Relaxed crystal structures

Sc2RhO5 (R-3m), relaxed in r2SCAN:
{"group": "R-3m", "cell": {"a": 3.15, "c": 38.472}, "sites": [["Sc", "6c", 0, 0, 0.1295], ["Rh", "3a", 0, 0, 0], ["O", "3b", 0, 0, 0.5], ["O", "6c", 0, 0, 0.2239], ["O", "6c", 0, 0, 0.3107]]}

Sc2RhO5 (C2/c), relaxed in r2SCAN:
{"group": "C2/c", "cell": {"a": 10.88, "b": 5.161, "c": 7.189, "beta": 113.14}, "sites": [["Sc", "8f", 0.1337, 0.5091, 0.2322], ["Rh", "4a", 0, 0, 0], ["O", "4e", 0, 0.1759, 0.25], ["O", "8f", 0.0778, 0.6611, 0.451], ["O", "8f", 0.1799, 0.1421, 0.6456]]}

Sc2RhO5 (Cmcm), relaxed in r2SCAN:
{"group": "Cmcm", "cell": {"a": 3.859, "b": 10.375, "c": 10.183}, "sites": [["Rh", "4c", 0, 0.1771, 0.25], ["Sc", "8f", 0, 0.1408, 0.564], ["O", "4c", 0, 0.7318, 0.25], ["O", "8f", 0, 0.0475, 0.1149], ["O", "8f", 0, 0.299, 0.0853]]}

Sc2RhO5 (C2/m), relaxed in r2SCAN:
{"group": "C2/m", "cell": {"a": 10.806, "b": 3.101, "c": 7.843, "beta": 128.48}, "sites": [["Sc", "4i", 0.0856, 0.5, 0.9037], ["Rh", "2c", 0, 0, 0.5], ["O", "2a", 0, 0, 0], ["O", "4i", 0.1722, 0, 0.8266], ["O", "4i", 0.0798, 0.5, 0.4345]]}

Sc2O3 (Immm), relaxed in r2SCAN:
{"group": "Immm", "cell": {"a": 3.123, "b": 9.917, "c": 4.047}, "sites": [["Sc", "4g", 0, 0.347, 0], ["O", "2c", 0.5, 0.5, 0], ["O", "4h", 0, 0.2936, 0.5]]}

Sc2RhO5 (P-3c1), relaxed in r2SCAN:
{"group": "P-3c1", "cell": {"a": 5.254, "c": 22.119}, "sites": [["Rh", "2b", 0, 0, 0], ["Rh", "4d", "2/3", "1/3", 0.0959], ["Sc", "4d", "1/3", "2/3", 0.0792], ["Sc", "4d", "1/3", "2/3", 0.2142], ["Sc", "4c", 0, 0, 0.1798], ["O", "12g", 0.3365, 0.034, 0.0473], ["O", "12g", 0.3585, 0.3771, 0.1452], ["O", "6f", 0.2934, 0, 0.25]]}

Sc2RhO5 (Cc), relaxed in r2SCAN:
{"group": "Cc", "cell": {"a": 9.244, "b": 25.208, "c": 5.649, "beta": 123.75}, "sites": [["Rh", "4a", 0, 0.0427, 0], ["Rh", "4a", 0.332, 0.0426, -0.0044], ["Rh", "4a", 0.6657, 0.0419, 0.0047], ["Sc", "4a", 0.5271, 0.1476, 0.08], ["Sc", "4a", 0.8118, 0.1459, 0.9275], ["Sc", "4a", 0.3177, 0.1405, 0.4464], ["Sc", "4a", 0.0205, 0.1414, 0.5677], ["Sc", "4a", 0.0259, 0.2489, 0.0801], ["Sc", "4a", 0.3128, 0.2497, 0.9408], ["O", "4a", 0.0936, 0.0134, 0.7853], ["O", "4a", 0.4267, 0.0132, 0.7853], ["O", "4a", 0.7627, 0.014, 0.792], ["O", "4a", 0.2356, 0.0753, 0.1987], ["O", "4a", 0.5713, 0.0718, 0.2181], ["O", "4a", 0.9025, 0.0787, 0.2079], ["O", "4a", 0.9122, 0.1052, 0.7464], ["O", "4a", 0.268, 0.1108, 0.7586], ["O", "4a", 0.5743, 0.1111, 0.7743], ["O", "4a", 0.0708, 0.1743, 0.2616], ["O", "4a", 0.7721, 0.177, 0.2568], ["O", "4a", 0.4237, 0.186, 0.2702], ["O", "4a", 0.42, 0.2072, 0.76], ["O", "4a", 0.0683, 0.2171, 0.7581], ["O", "4a", 0.77, 0.22, 0.7567]]}

Sc2RhO5 (Pmn21), relaxed in r2SCAN:
{"group": "Pmn2_1", "cell": {"a": 3.109, "b": 73.244, "c": 4.134}, "sites": [["Rh", "2a", 0, 0.0162, -0.0033], ["Rh", "2a", 0.5, 0.0485, 0.4965], ["Rh", "2a", 0, 0.0808, -0.0027], ["Rh", "2a", 0.5, 0.1131, 0.4977], ["Rh", "2a", 0, 0.1452, 0], ["Sc", "2a", 0.5, 0.1779, 0.5045], ["Sc", "2a", 0.5, 0.2184, 0.327], ["Sc", "2a", 0, 0.2441, 0.8289], ["Sc", "2a", 0, 0.2855, 0.8294], ["Sc", "2a", 0.5, 0.3112, 0.3294], ["Sc", "2a", 0.5, 0.3527, 0.3295], ["Sc", "2a", 0, 0.3785, 0.8295], ["Sc", "2a", 0, 0.4199, 0.8296], ["Sc", "2a", 0.5, 0.4457, 0.3296], ["Sc", "2a", 0.5, 0.4871, 0.3297], ["O", "2a", 0.5, 0.0052, 0.7741], ["O", "2a", 0.5, 0.0271, 0.2197], ["O", "2a", 0, 0.0376, 0.7201], ["O", "2a", 0, 0.0595, 0.2745], ["O", "2a", 0.5, 0.0699, 0.7759], ["O", "2a", 0.5, 0.0916, 0.2208], ["O", "2a", 0, 0.1022, 0.7203], ["O", "2a", 0, 0.1238, 0.275], ["O", "2a", 0.5, 0.1346, 0.7759], ["O", "2a", 0.5, 0.1559, 0.23], ["O", "2a", 0, 0.1685, 0.7564], ["O", "2a", 0, 0.1981, 0.3691], ["O", "2a", 0.5, 0.225, 0.8308], ["O", "2a", 0, 0.2374, 0.3293], ["O", "2a", 0.5, 0.2648, 0.8292], ["O", "2a", 0, 0.2923, 0.3294], ["O", "2a", 0.5, 0.3044, 0.8294], ["O", "2a", 0, 0.332, 0.3294], ["O", "2a", 0.5, 0.3596, 0.8295], ["O", "2a", 0, 0.3716, 0.3295], ["O", "2a", 0.5, 0.3992, 0.8295], ["O", "2a", 0, 0.4268, 0.3296], ["O", "2a", 0.5, 0.4388, 0.8296], ["O", "2a", 0, 0.4664, 0.3296], ["O", "2a", 0.5, 0.494, 0.8297]]}

Sc2RhO5 (P2/c), relaxed in r2SCAN:
{"group": "P2/n", "cell": {"a": 10.175, "b": 5.334, "c": 7.376, "beta": 111.58}, "sites": [["Rh", "4g", 0.3542, 0.7371, 0.2062], ["Sc", "4g", 0.8979, 0.259, 0.2457], ["Sc", "4g", 0.2398, 0.2325, -0.0129], ["O", "2e", 0.25, 0.4273, 0.25], ["O", "2f", 0.75, 0.9697, 0.25], ["O", "4g", 0.3403, 0.8839, 0.4506], ["O", "4g", 0.8276, 0.4269, 0.4492], ["O", "4g", 0.4564, 0.394, 0.6744], ["O", "4g", 0.9286, 0.9399, 0.6529]]}

Sc2RhO5 (C2/c), relaxed in r2SCAN:
{"group": "C2/c", "cell": {"a": 64.217, "b": 5.049, "c": 5.514, "beta": 89.67}, "sites": [["Rh", "4c", 0.25, 0.25, 0], ["Rh", "8f", 0.2871, 0.2515, 0.6563], ["Rh", "8f", 0.324, 0.2446, 0.314], ["Sc", "8f", 0.3601, 0.2483, 0.9414], ["Sc", "8f", 0.3882, 0.2411, 0.3793], ["Sc", "8f", 0.4229, 0.2562, 0.9877], ["Sc", "8f", 0.451, 0.2543, 0.4227], ["Sc", "8f", 0.486, 0.2452, 0.0324], ["O", "8f", 0.2404, 0.4232, 0.3121], ["O", "8f", 0.2775, 0.4227, 0.9705], ["O", "8f", 0.2036, 0.4173, 0.6576], ["O", "8f", 0.3149, 0.4304, 0.6218], ["O", "8f", 0.167, 0.4426, 0.9902], ["O", "8f", 0.3542, 0.393, 0.2956], ["O", "8f", 0.3747, 0.9446, 0.1637], ["O", "8f", 0.3927, 0.3956, 0.0239], ["O", "8f", 0.4369, 0.5554, 0.2051], ["O", "8f", 0.4182, 0.1067, 0.3442], ["O", "8f", 0.4559, 0.1078, 0.0659], ["O", "8f", 0.4811, 0.3927, 0.389], ["O", "4e", 0.5, 0.9447, 0.25]]}

Sc2RhO5 (C2/c), relaxed in HSE06:
{"group": "C2/c", "cell": {"a": 10.833, "b": 5.16, "c": 7.167, "beta": 113.2}, "sites": [["Sc", "8f", 0.1336, 0.5091, 0.2326], ["Rh", "4a", 0, 0, 0], ["O", "4e", 0, 0.1771, 0.25], ["O", "8f", 0.0772, 0.6623, 0.4513], ["O", "8f", 0.1786, 0.1409, 0.646]]}

Sc2RhO5 (Cc), relaxed in HSE06:
{"group": "Cc", "cell": {"a": 9.206, "b": 25.163, "c": 5.644, "beta": 123.64}, "sites": [["Rh", "4a", 0, 0.0429, 0], ["Rh", "4a", 0.3316, 0.0427, -0.0053], ["Rh", "4a", 0.6647, 0.0421, 0.0036], ["Sc", "4a", 0.5263, 0.1476, 0.0791], ["Sc", "4a", 0.8125, 0.1458, 0.9295], ["Sc", "4a", 0.3173, 0.1401, 0.4463], ["Sc", "4a", 0.0197, 0.1413, 0.5678], ["Sc", "4a", 0.0251, 0.249, 0.0802], ["Sc", "4a", 0.3129, 0.2498, 0.9426], ["O", "4a", 0.0931, 0.0131, 0.7839], ["O", "4a", 0.4261, 0.0127, 0.7841], ["O", "4a", 0.7613, 0.0137, 0.7888], ["O", "4a", 0.2349, 0.0754, 0.1961], ["O", "4a", 0.5694, 0.0719, 0.2135], ["O", "4a", 0.9007, 0.0785, 0.2043], ["O", "4a", 0.9133, 0.1048, 0.7494], ["O", "4a", 0.2674, 0.1102, 0.759], ["O", "4a", 0.5748, 0.1107, 0.7765], ["O", "4a", 0.0707, 0.1743, 0.263], ["O", "4a", 0.7721, 0.1769, 0.2581], ["O", "4a", 0.4234, 0.186, 0.271], ["O", "4a", 0.4194, 0.207, 0.7605], ["O", "4a", 0.0679, 0.217, 0.7588], ["O", "4a", 0.7697, 0.22, 0.7576]]}

Sc2RhO5 (C2/m), relaxed in r2SCAN:
{"group": "C2/m", "cell": {"a": 10.751, "b": 5.545, "c": 6.229, "beta": 97.58}, "sites": [["Sc", "4i", 0.0513, 0, 0.274], ["Sc", "4i", 0.3453, 0, 0.4699], ["Rh", "4e", 0.25, 0.25, 0], ["O", "4h", 0, 0.2469, 0.5], ["O", "4i", 0.1142, 0, 0.944], ["O", "4i", 0.3692, 0, 0.1095], ["O", "8j", 0.2027, 0.244, 0.3022]]}
